Relaxed crystal structures

BeB4 (Pnnm), no spin, relaxed in PBE:
{"group": "Pnnm", "cell": {"a": 4.565, "b": 5.115, "c": 2.969}, "sites": [["Be", "2a", 0, 0, 0], ["B", "4g", 0.1533, 0.6195, 0], ["B", "4g", 0.2459, 0.2933, 0]]}

Be3B8 (P-43m), no spin, relaxed in PBE:
{"group": "P-43m", "cell": {"a": 4.24}, "sites": [["B", "1a", 0, 0, 0], ["B", "3c", 0, 0.5, 0.5], ["B", "4e", 0.2657, 0.2657, 0.2657], ["Be", "3d", 0.5, 0, 0]]}

Be2B3 (R-3m), relaxed in PBE:
{"group": "R-3m", "cell": {"a": 3.105, "c": 12.848}, "sites": [["B", "3a", 0, 0, 0], ["B", "6c", 0, 0, 0.1349], ["Be", "6c", 0, 0, 0.2768]]}

BeB3 (P-43m), no spin, relaxed in PBE:
{"group": "P-43m", "cell": {"a": 4.321}, "sites": [["B", "1a", 0, 0, 0], ["B", "3c", 0, 0.5, 0.5], ["B", "4e", 0.2593, 0.2593, 0.2593], ["B", "1b", 0.5, 0.5, 0.5], ["Be", "3d", 0.5, 0, 0]]}

Be7B11 (C222), relaxed in PBE:
{"group": "C222", "cell": {"a": 13.06, "b": 4.343, "c": 4.345}, "sites": [["Be", "2a", 0, 0, 0], ["B", "4e", 0.3332, 0, 0], ["B", "4f", 0.1671, 0, 0.5], ["B", "2c", 0.5, 0, 0.5], ["Be", "4e", 0.1644, 0, 0], ["Be", "2b", 0, 0.5, 0], ["Be", "2d", 0, 0, 0.5], ["Be", "4f", 0.331, 0, 0.5], ["B", "8l", 0.0864, 0.2584, 0.2587], ["B", "4k", 0.25, 0.25, 0.7553]]}
